Relaxed surfaces of In5N4O (P-3m1)

Miller indices refer to the conventional cell with roughly a = 3.5 Å, c = 29.4 Å. A slab's termination, or an adsorbate's site, needn't be the most stable one. Unless it was free, the lattice is the bulk crystal's, which may come from another functional.

A (0001) slab (10 In, 8 N and 2 O atoms), relaxed in r2SCAN:
20
Lattice="3.5488 0 0 -1.7744 3.0734 0 0 0 41.5395" pbc="T T F"
O 0 2.049 7.158
In 1.774 1.024 7.732
N 1.774 1.024 9.863
In 0 0 10.621
N 0 0 12.758
In 0 2.049 13.509
N 0 2.049 15.649
In 1.774 1.024 16.398
N 1.774 1.024 18.536
In 0 0 19.334
In 0 0 22.205
N 0 2.049 23.004
In 0 2.049 25.141
N 1.774 1.024 25.891
In 1.774 1.024 28.03
N 0 0 28.782
In 0 0 30.918
N 0 2.049 31.676
In 0 2.049 33.807
O 1.774 1.024 34.382
